Relaxed surfaces of Hf6WSb2 (P-62m)

Miller indices refer to the conventional cell with roughly a = 7.8 Å, c = 3.6 Å. A slab's termination, or an adsorbate's site, needn't be the most stable one. Unless it was free, the lattice is the bulk crystal's, which may come from another functional.

A (10-10) slab (12 Hf, 4 Sb and 2 W atoms), relaxed in r2SCAN:
18
Lattice="3.6838 0 0 0 7.7791 0 0 0 27.052" pbc="T T F"
Hf 0 1.555 7.774
Sb 1.842 3.875 7.921
Hf 1.842 6.8 8.214
W 0 7.648 9.966
Hf 1.842 1.936 10.242
Hf 0 4.706 10.182
Hf 1.842 6.855 11.804
Sb 1.842 3.933 12.437
Hf 0 1.589 12.843
Hf 0 5.478 14.209
Sb 1.842 0.043 14.615
Hf 1.842 2.966 15.248
Hf 1.842 5.826 16.81
Hf 0 0.817 16.87
W 0 3.758 17.086
Hf 1.842 2.91 18.838
Sb 1.842 7.764 19.131
Hf 0 5.445 19.278

A (11-20) slab (18 Hf, 6 Sb and 3 W atoms), relaxed in r2SCAN with the first 9 atoms held:
27
Lattice="3.6838 0 0 0 13.4738 0 0 0 25.7101" pbc="T T F"
Hf 1.842 6.737 11.39
Hf 0 4.079 11.809
Hf 0 9.394 11.809
Hf 0 0 12.523
Sb 1.842 2.246 13.344
W 0 6.737 13.344
Sb 1.842 11.228 13.344
Hf 1.842 5.045 14.321
Hf 1.842 8.429 14.321
Hf 1.842 0 7.342
Hf 0 2.499 8.123
Hf 0 10.975 8.123
Hf 0 6.737 9.079
W 0 0 9.301
Sb 1.842 4.49 9.365
Sb 1.842 8.984 9.365
Hf 1.842 1.705 10.468
Hf 1.842 11.769 10.468
Hf 1.842 0 15.332
Hf 0 2.679 15.67
Hf 0 10.795 15.67
Hf 0 6.737 16.248
W 0 0 17.279
Sb 1.842 4.552 17.255
Sb 1.842 8.922 17.255
Hf 1.842 1.723 18.07
Hf 1.842 11.751 18.07

A (21-30) slab (24 Hf, 8 Sb and 4 W atoms), relaxed in r2SCAN with the first 13 atoms held:
36
Lattice="3.6838 0 0 0 20.5816 0 0 0 25.927" pbc="T T F"
Hf 0 4.451 11.051
Sb 1.842 11.761 11.206
W 0 7.351 12.055
Hf 0 0.58 12.522
Hf 0 17.021 12.593
Hf 1.842 9.197 12.695
Hf 1.842 14.332 12.683
Sb 1.842 2.94 12.904
Hf 1.842 5.873 13.334
Hf 0 11.802 13.597
Sb 1.842 19.111 13.753
W 0 14.701 14.602
Hf 0 7.93 15.069
Hf 1.842 20.198 7.445
Hf 0 2.266 7.77
Sb 1.842 4.447 8.64
Hf 0 17.89 8.659
W 0 20.577 9.352
Hf 1.842 7.028 10.057
Hf 1.842 1.859 10.198
Hf 0 9.583 10.333
Sb 1.842 16.155 10.263
Hf 0 13.89 10.404
Hf 1.842 19.103 10.816
Hf 0 3.824 15.111
Hf 1.842 16.614 15.227
Hf 1.842 1.127 15.275
Sb 1.842 10.276 15.508
Hf 1.842 13.231 15.938
Hf 0 19.171 16.126
Sb 1.842 5.947 16.336
W 0 1.515 17.163
Hf 0 15.46 17.305
Hf 1.842 3.344 17.681
Sb 1.842 17.69 18.043
Hf 1.842 0.022 18.336

A (11-21) slab (24 Hf, 8 Sb and 4 W atoms), relaxed in r2SCAN with the first 18 atoms held:
36
Lattice="8.6073 0 0 -1.9387 8.3861 0 0 0 24.3612" pbc="T T F"
Sb 5.88 3.787 10.175
Sb 2.365 6.582 10.175
Hf 4.35 1.201 10.457
Hf 0.19 4.509 10.457
Hf 7.63 1.489 10.846
Hf -0.267 7.769 10.846
Hf 5.282 6.642 10.947
W 1.577 1.983 11.512
Hf 3.248 4.084 11.506
Sb 5.88 0.179 12.849
Sb -1.15 5.769 12.849
Hf 5.927 3.183 13.132
Hf 1.767 6.491 13.132
Hf 3.248 1.366 13.521
Hf 0.599 3.472 13.521
Hf 0.19 0.239 13.622
W 3.153 3.965 14.187
Hf 4.825 6.067 14.18
Sb 4.348 1.747 7.358
Sb 0.722 4.63 7.358
Hf 7.219 2.544 7.966
Hf 0.853 7.606 7.966
Hf 6.773 5.929 8.291
Hf 4.251 7.934 8.291
Hf 3.733 4.695 8.423
W 0.116 0.145 8.663
Hf 1.768 2.224 8.806
Hf 5.366 0.066 15.67
Hf -1.144 5.243 15.67
Sb 7.468 2.292 15.818
Sb 0.551 7.793 15.818
Hf 1.828 2.299 16.016
Hf 4.849 3.552 16.151
Hf 2.368 5.524 16.151
Hf 6.361 7.999 16.528
W 4.891 6.151 16.97
